Relaxed structures from a DFT study of these cases:
- a 2-atom Mo cluster on α-cristobalite SiO2(101) with 4.9 Si-H per nm²
- a single Mo adatom on α-cristobalite SiO2(101) with 4.9 Si-H per nm²
- a 3-atom Mo cluster on α-cristobalite SiO2(101) with 4.9 Si-H per nm²
- a 4-atom Mo cluster on α-cristobalite SiO2(101) with 4.9 Si-H per nm²
- a 5-atom Mo cluster on α-cristobalite SiO2(101) with 4.9 Si-H per nm²
- a 6-atom Mo cluster on α-cristobalite SiO2(101) with 4.9 Si-H per nm²

They can include metastable forms and reference structures, such as a clean host or a free molecule. Learned potentials proposed many of the starting structures, and made any amorphous part.

A slab (H16Mo5O56Si32), relaxed in rev-vdW-DF2 with the first 40 atoms held:
109
Lattice="12.8567 0 0 -2.0524 12.6918 0 0 0 26.7" pbc="T T F"
H 7.08 2.814 2
H 3.353 5.987 2
H -0.375 9.16 2
H 8.755 12.333 2
H 1.73 0.184 2.474
H 10.859 3.357 2.474
H 7.132 6.53 2.474
H 3.405 9.703 2.474
O 5.86 1.102 3.332
O 2.133 4.275 3.332
O 11.262 7.448 3.332
O 7.535 10.621 3.332
Si 6.589 2.542 3.355
Si 2.862 5.715 3.355
Si -0.866 8.888 3.355
Si 8.264 12.061 3.355
Si 2.254 0.294 3.843
O 9.267 0.518 3.774
Si 11.383 3.467 3.843
O 5.539 3.691 3.774
Si 7.656 6.64 3.843
O 1.812 6.864 3.774
Si 3.929 9.813 3.843
O 10.941 10.037 3.774
O 0 2.816 3.898
O 9.129 5.989 3.898
O 5.402 9.162 3.898
O 1.675 12.335 3.898
Si 5.232 0.017 4.345
O 2.383 1.84 4.29
Si 1.505 3.19 4.345
O 11.512 5.013 4.29
Si 10.634 6.363 4.345
O 7.785 8.186 4.29
Si 6.907 9.536 4.345
O 4.058 11.359 4.29
O 7.806 2.578 4.414
O 4.078 5.75 4.414
O 0.351 8.923 4.414
O 9.48 12.096 4.414
Si 9.099 1.711 4.883
O 10.415 2.669 4.891
Si 5.379 4.889 4.862
O 6.688 5.849 4.892
Si 1.651 8.062 4.862
O 2.961 9.022 4.892
Si 10.784 11.237 4.867
O -0.766 12.198 4.891
O 5.188 0.692 5.812
O 1.53 3.827 5.847
O 10.664 6.999 5.847
O 7.003 10.157 5.841
O 8.866 1.143 6.39
O 5.161 4.305 6.36
O 1.439 7.461 6.357
O 10.62 10.648 6.376
Si 4.657 0.51 7.329
O 0.124 2.178 7.35
Si 0.909 3.603 7.329
O 9.29 5.32 7.345
Si 10.056 6.753 7.329
O 5.476 8.599 7.317
Si 6.321 10 7.3
O 1.814 11.771 7.45
O 5.391 11.287 7.55
O 3.608 1.696 7.703
O -0.131 4.803 7.685
O 9.01 7.943 7.702
Si 9.428 1.294 7.916
Si 5.746 4.527 7.862
Si 2.012 7.658 7.866
Si -1.696 10.861 7.899
O 10.909 0.611 7.999
O 7.196 3.821 8.016
O 3.481 6.979 8.02
O -0.223 10.205 8.121
O 5.946 6.113 8.206
O 2.185 9.231 8.24
O 5.927 0.617 8.307
O 9.629 2.869 8.313
O -1.556 12.428 8.304
Si 12.418 1.069 8.404
Si 8.725 4.22 8.412
Si 5.007 7.436 8.351
Si 1.327 10.592 8.445
O 2.072 3.662 8.468
O 11.227 6.805 8.461
O 7.469 9.924 8.471
Si -0.298 5.942 8.848
Si 8.835 9.103 8.837
Si 3.428 2.835 8.86
O 4.699 3.858 8.908
O 0.994 6.935 8.899
O 10.113 10.107 8.889
Si 4.923 12.164 8.893
O 8.449 0.569 8.999
H 3.778 10.973 9.222
H 12.476 1.601 9.784
H 8.807 4.763 9.787
H 5.136 7.953 9.751
H 1.431 11.014 9.906
H 3.269 2.243 10.202
H -0.467 5.341 10.184
H 8.652 8.526 10.189
Mo 5.757 10.052 11.007
Mo 3.38 11.229 11.012
Mo 5.913 12.392 11.043
Mo 6.045 0.276 12.287
Mo 4.706 10.523 12.892

A slab (H16Mo6O56Si32), relaxed in r2SCAN+rVV10 with the first 40 atoms held:
110
Lattice="12.8567 0 0 -2.0524 12.6918 0 0 0 26.7" pbc="T T F"
H 7.08 2.814 2
H 3.353 5.987 2
H -0.375 9.16 2
H 8.755 12.333 2
H 1.73 0.184 2.474
H 10.859 3.357 2.474
H 7.132 6.53 2.474
H 3.405 9.703 2.474
O 5.86 1.102 3.332
O 2.133 4.275 3.332
O 11.262 7.448 3.332
O 7.535 10.621 3.332
Si 6.589 2.542 3.355
Si 2.862 5.715 3.355
Si -0.866 8.888 3.355
Si 8.264 12.061 3.355
Si 2.254 0.294 3.843
O 9.267 0.518 3.774
Si 11.383 3.467 3.843
O 5.539 3.691 3.774
Si 7.656 6.64 3.843
O 1.812 6.864 3.774
Si 3.929 9.813 3.843
O 10.941 10.037 3.774
O 0 2.816 3.898
O 9.129 5.989 3.898
O 5.402 9.162 3.898
O 1.675 12.335 3.898
Si 5.232 0.017 4.345
O 2.383 1.84 4.29
Si 1.505 3.19 4.345
O 11.512 5.013 4.29
Si 10.634 6.363 4.345
O 7.785 8.186 4.29
Si 6.907 9.536 4.345
O 4.058 11.359 4.29
O 7.806 2.578 4.414
O 4.078 5.75 4.414
O 0.351 8.923 4.414
O 9.48 12.096 4.414
Si 9.104 1.72 4.846
Si 5.376 4.893 4.845
Si 1.648 8.065 4.841
Si 10.779 11.239 4.847
O 10.408 2.673 4.866
O 6.68 5.846 4.866
O 2.953 9.018 4.867
O -0.773 12.191 4.865
O 5.263 0.639 5.837
O 1.553 3.825 5.822
O 10.663 6.989 5.834
O 6.943 10.167 5.834
O 8.905 1.131 6.335
O 5.164 4.311 6.336
O 1.443 7.467 6.328
O 10.576 10.662 6.339
Si 4.705 0.38 7.327
Si 0.983 3.592 7.311
Si 10.154 6.741 7.345
O 5.633 8.456 7.312
Si 6.381 9.89 7.319
O 1.904 11.638 7.349
O 0.249 2.149 7.353
O 9.404 5.309 7.399
O 3.671 1.55 7.732
O -0.055 4.768 7.655
O 9.102 7.906 7.739
O 5.332 11.046 7.731
Si 9.512 1.289 7.824
Si 5.795 4.459 7.816
Si 2.06 7.628 7.802
Si -1.679 10.83 7.83
O 10.989 0.64 7.903
O 7.267 3.808 7.86
O 3.53 6.969 7.914
O -0.215 10.154 7.916
O 9.643 2.834 8.269
O 5.933 6.01 8.261
Si 5.046 7.359 8.347
O 2.179 9.174 8.25
O -1.518 12.384 8.253
O 5.917 0.411 8.399
Si 12.494 1.037 8.351
O 2.22 3.636 8.357
Si 8.761 4.189 8.373
O 11.382 6.817 8.388
O 7.577 9.917 8.405
Si 1.294 10.529 8.359
O 8.533 0.502 8.839
Si 3.498 2.751 8.815
O 1.11 6.801 8.842
Si 8.907 9.088 8.831
Si 5.173 12.242 8.819
O 4.823 3.686 8.851
Si -0.356 5.753 8.941
O 10.181 10.086 8.856
H 12.522 1.546 9.738
H 5.087 7.887 9.72
H 1.347 11.026 9.742
H 8.713 4.667 9.761
H 11.361 4.697 9.762
H 3.286 2.205 10.16
H 8.725 8.546 10.182
H 4.985 11.701 10.17
Mo 1.578 6.075 10.767
Mo -0.289 4.801 11.17
Mo 3.411 5.287 12.358
Mo 2.2 7.136 12.944
Mo 0.051 6.255 13.109
Mo 1.522 4.455 13.299

A slab (H16Mo6O56Si32), relaxed in r2SCAN+rVV10 with the first 40 atoms held:
110
Lattice="12.8567 0 0 -2.0524 12.6918 0 0 0 26.7" pbc="T T F"
H 7.08 2.814 2
H 3.353 5.987 2
H -0.375 9.16 2
H 8.755 12.333 2
H 1.73 0.184 2.474
H 10.859 3.357 2.474
H 7.132 6.53 2.474
H 3.405 9.703 2.474
O 5.86 1.102 3.332
O 2.133 4.275 3.332
O 11.262 7.448 3.332
O 7.535 10.621 3.332
Si 6.589 2.542 3.355
Si 2.862 5.715 3.355
Si -0.866 8.888 3.355
Si 8.264 12.061 3.355
Si 2.254 0.294 3.843
O 9.267 0.518 3.774
Si 11.383 3.467 3.843
O 5.539 3.691 3.774
Si 7.656 6.64 3.843
O 1.812 6.864 3.774
Si 3.929 9.813 3.843
O 10.941 10.037 3.774
O 0 2.816 3.898
O 9.129 5.989 3.898
O 5.402 9.162 3.898
O 1.675 12.335 3.898
Si 5.232 0.017 4.345
O 2.383 1.84 4.29
Si 1.505 3.19 4.345
O 11.512 5.013 4.29
Si 10.634 6.363 4.345
O 7.785 8.186 4.29
Si 6.907 9.536 4.345
O 4.058 11.359 4.29
O 7.806 2.578 4.414
O 4.078 5.75 4.414
O 0.351 8.923 4.414
O 9.48 12.096 4.414
Si 1.65 8.068 4.847
Si 10.775 11.244 4.834
Si 9.112 1.718 4.855
O 10.402 2.688 4.858
Si 5.372 4.888 4.853
O 6.677 5.844 4.864
O 2.955 9.02 4.866
O -0.767 12.179 4.865
O 5.236 0.652 5.831
O 1.601 3.853 5.808
O 6.915 10.133 5.849
O 10.646 6.944 5.861
O 9.007 1.115 6.349
O 5.139 4.29 6.329
O 10.501 10.661 6.311
O 1.432 7.53 6.354
O 0.144 2.095 7.105
Si 0.901 3.515 7.209
Si 4.657 0.387 7.312
O 9.15 5.325 7.318
Si 10.018 6.689 7.328
Si 6.328 9.877 7.33
O 1.9 11.606 7.304
O 5.579 8.442 7.361
O -0.139 4.71 7.551
O 3.546 1.485 7.723
O 9.081 7.94 7.728
O 5.297 11.058 7.718
O -0.292 10.132 7.826
Si -1.744 10.853 7.783
Si 9.553 1.314 7.869
Si 5.631 4.4 7.865
Si 1.962 7.652 7.874
O 7.109 3.748 8
O 3.433 7.02 7.998
O 11.034 0.723 8.129
O -1.477 12.414 8.15
O 9.573 2.889 8.248
O 5.788 5.96 8.296
Si 1.191 10.555 8.298
O 5.877 0.426 8.373
Si 12.603 1.184 8.449
O 1.995 3.524 8.419
Si 8.622 4.193 8.362
Si 4.969 7.348 8.396
O 2.053 9.195 8.387
O 7.52 9.915 8.424
O 11.182 6.602 8.46
Si -0.301 5.797 8.738
O 8.508 0.522 8.822
O 4.59 3.632 8.821
O 0.941 6.827 8.816
Si 8.869 9.115 8.825
O 10.117 10.151 8.837
Si 5.143 12.269 8.796
Si 3.312 2.582 8.974
H 8.702 4.726 9.732
H 1.112 11.205 9.673
H 5.06 7.872 9.767
Mo 2.017 0.269 9.988
H -0.357 5.07 10.037
H 4.953 11.733 10.149
H 8.73 8.564 10.177
Mo 0.821 2.64 10.313
Mo 12.757 0.511 11.322
Mo 3.072 1.994 11.435
H 12.305 2.494 11.565
H 1.899 3.56 11.709
Mo -0.04 12.687 12.344
Mo 1 2.114 12.77

A slab (H16Mo6O56Si32), relaxed in PBEsol with the first 40 atoms held:
110
Lattice="12.8567 0 0 -2.0524 12.6918 0 0 0 26.7" pbc="T T F"
H 7.08 2.814 2
H 3.353 5.987 2
H -0.375 9.16 2
H 8.755 12.333 2
H 1.73 0.184 2.474
H 10.859 3.357 2.474
H 7.132 6.53 2.474
H 3.405 9.703 2.474
O 5.86 1.102 3.332
O 2.133 4.275 3.332
O 11.262 7.448 3.332
O 7.535 10.621 3.332
Si 6.589 2.542 3.355
Si 2.862 5.715 3.355
Si -0.866 8.888 3.355
Si 8.264 12.061 3.355
Si 2.254 0.294 3.843
O 9.267 0.518 3.774
Si 11.383 3.467 3.843
O 5.539 3.691 3.774
Si 7.656 6.64 3.843
O 1.812 6.864 3.774
Si 3.929 9.813 3.843
O 10.941 10.037 3.774
O 0 2.816 3.898
O 9.129 5.989 3.898
O 5.402 9.162 3.898
O 1.675 12.335 3.898
Si 5.232 0.017 4.345
O 2.383 1.84 4.29
Si 1.505 3.19 4.345
O 11.512 5.013 4.29
Si 10.634 6.363 4.345
O 7.785 8.186 4.29
Si 6.907 9.536 4.345
O 4.058 11.359 4.29
O 7.806 2.578 4.414
O 4.078 5.75 4.414
O 0.351 8.923 4.414
O 9.48 12.096 4.414
Si 9.107 1.719 4.858
O 10.415 2.674 4.882
Si 5.379 4.892 4.858
O 6.687 5.848 4.882
Si 1.65 8.063 4.857
O 2.959 9.019 4.884
Si 10.781 11.239 4.86
O -0.766 12.192 4.881
O 1.551 3.82 5.834
O 10.664 6.985 5.844
O 6.947 10.16 5.846
O 5.26 0.629 5.852
O 8.904 1.136 6.357
O 5.169 4.315 6.359
O 1.438 7.476 6.357
O 10.573 10.673 6.364
Si 0.976 3.583 7.328
O 5.629 8.445 7.333
Si 6.381 9.883 7.338
Si 4.703 0.367 7.35
O 0.251 2.13 7.368
O 9.398 5.3 7.417
Si 10.152 6.736 7.362
O 1.906 11.616 7.379
O -0.078 4.754 7.671
O 5.325 11.044 7.745
O 3.658 1.537 7.756
Si 2.056 7.615 7.843
O 9.094 7.905 7.752
O 10.987 0.623 7.939
Si 9.511 1.289 7.856
O 7.268 3.792 7.908
Si 5.795 4.458 7.85
O 3.531 6.951 7.942
Si -1.684 10.832 7.866
O -0.223 10.139 7.954
O 9.657 2.834 8.322
O 5.945 6.008 8.318
O 2.172 9.157 8.328
O -1.51 12.382 8.319
O 5.911 0.412 8.435
Si 12.491 1.039 8.397
O 2.214 3.642 8.386
Si 8.766 4.191 8.419
O 11.377 6.82 8.418
Si 5.044 7.358 8.39
O 7.567 9.916 8.444
Si 1.287 10.523 8.412
Si 3.491 2.741 8.847
Si 5.171 12.233 8.85
O 8.533 0.5 8.881
O 4.821 3.68 8.89
O 1.117 6.761 8.887
Si 8.901 9.077 8.864
O 10.175 10.085 8.9
Si -0.38 5.729 8.977
H 12.516 1.574 9.787
H 8.733 4.683 9.816
H 11.352 4.668 9.777
H 5.077 7.896 9.772
H 1.336 11.037 9.801
H 3.273 2.202 10.207
H 8.718 8.525 10.224
H 4.983 11.682 10.211
Mo 1.555 6.004 10.79
Mo -0.302 4.763 11.188
Mo 3.343 5.231 12.407
Mo 2.125 7.11 12.947
Mo -0.004 6.234 13.073
Mo 1.466 4.436 13.352

A slab (H16Mo6O56Si32), relaxed in rev-vdW-DF2 with the first 40 atoms held:
110
Lattice="12.8567 0 0 -2.0524 12.6918 0 0 0 26.7" pbc="T T F"
H 7.08 2.814 2
H 3.353 5.987 2
H -0.375 9.16 2
H 8.755 12.333 2
H 1.73 0.184 2.474
H 10.859 3.357 2.474
H 7.132 6.53 2.474
H 3.405 9.703 2.474
O 5.86 1.102 3.332
O 2.133 4.275 3.332
O 11.262 7.448 3.332
O 7.535 10.621 3.332
Si 6.589 2.542 3.355
Si 2.862 5.715 3.355
Si -0.866 8.888 3.355
Si 8.264 12.061 3.355
Si 2.254 0.294 3.843
O 9.267 0.518 3.774
Si 11.383 3.467 3.843
O 5.539 3.691 3.774
Si 7.656 6.64 3.843
O 1.812 6.864 3.774
Si 3.929 9.813 3.843
O 10.941 10.037 3.774
O 0 2.816 3.898
O 9.129 5.989 3.898
O 5.402 9.162 3.898
O 1.675 12.335 3.898
Si 5.232 0.017 4.345
O 2.383 1.84 4.29
Si 1.505 3.19 4.345
O 11.512 5.013 4.29
Si 10.634 6.363 4.345
O 7.785 8.186 4.29
Si 6.907 9.536 4.345
O 4.058 11.359 4.29
O 7.806 2.578 4.414
O 4.078 5.75 4.414
O 0.351 8.923 4.414
O 9.48 12.096 4.414
Si 9.105 1.716 4.865
O 10.416 2.674 4.892
Si 5.377 4.889 4.864
O 6.688 5.847 4.892
Si 1.649 8.061 4.86
O 2.961 9.018 4.894
Si 10.779 11.235 4.866
O -0.765 12.191 4.891
O 1.547 3.83 5.837
O 10.665 6.997 5.844
O 6.948 10.174 5.845
O 5.266 0.643 5.85
O 8.893 1.116 6.359
O 5.151 4.297 6.36
O 1.432 7.453 6.353
O 10.565 10.646 6.364
Si 4.692 0.363 7.342
Si 0.969 3.579 7.332
O 5.639 8.426 7.308
Si 6.373 9.879 7.332
O 1.902 11.604 7.348
O 0.248 2.117 7.356
O 9.399 5.278 7.393
Si 10.138 6.729 7.357
O 3.633 1.526 7.749
O -0.088 4.746 7.697
O 5.298 11.026 7.747
Si 5.795 4.43 7.848
Si 2.068 7.597 7.833
O 9.06 7.885 7.755
O 10.991 0.588 7.93
Si 9.513 1.261 7.858
O 7.268 3.753 7.884
O 3.542 6.918 7.929
O -0.213 10.099 7.943
Si -1.677 10.799 7.864
O 9.668 2.811 8.319
O 5.963 5.984 8.311
O 2.206 9.146 8.304
O -1.493 12.356 8.304
O 5.894 0.406 8.443
Si 12.5 1.012 8.385
O 2.201 3.635 8.403
Si 8.765 4.167 8.401
O 11.354 6.816 8.429
Si 5.059 7.338 8.373
O 7.556 9.917 8.448
Si 1.3 10.503 8.389
O 8.527 0.476 8.885
Si 3.479 2.725 8.853
O 4.818 3.658 8.895
O 1.119 6.76 8.882
Si 8.886 9.063 8.87
O 10.177 10.056 8.903
Si 5.153 12.219 8.857
Si -0.389 5.737 8.997
H 5.09 7.888 9.746
H 12.523 1.538 9.772
H 8.717 4.672 9.788
H 11.365 4.656 9.807
H 1.35 11.024 9.773
H 3.264 2.174 10.204
H 8.698 8.511 10.225
H 4.963 11.667 10.213
Mo 1.545 6.085 10.83
Mo -0.322 4.834 11.25
Mo 3.321 5.404 12.521
Mo 2.057 7.319 12.931
Mo -0.079 6.413 13.073
Mo 1.423 4.635 13.472
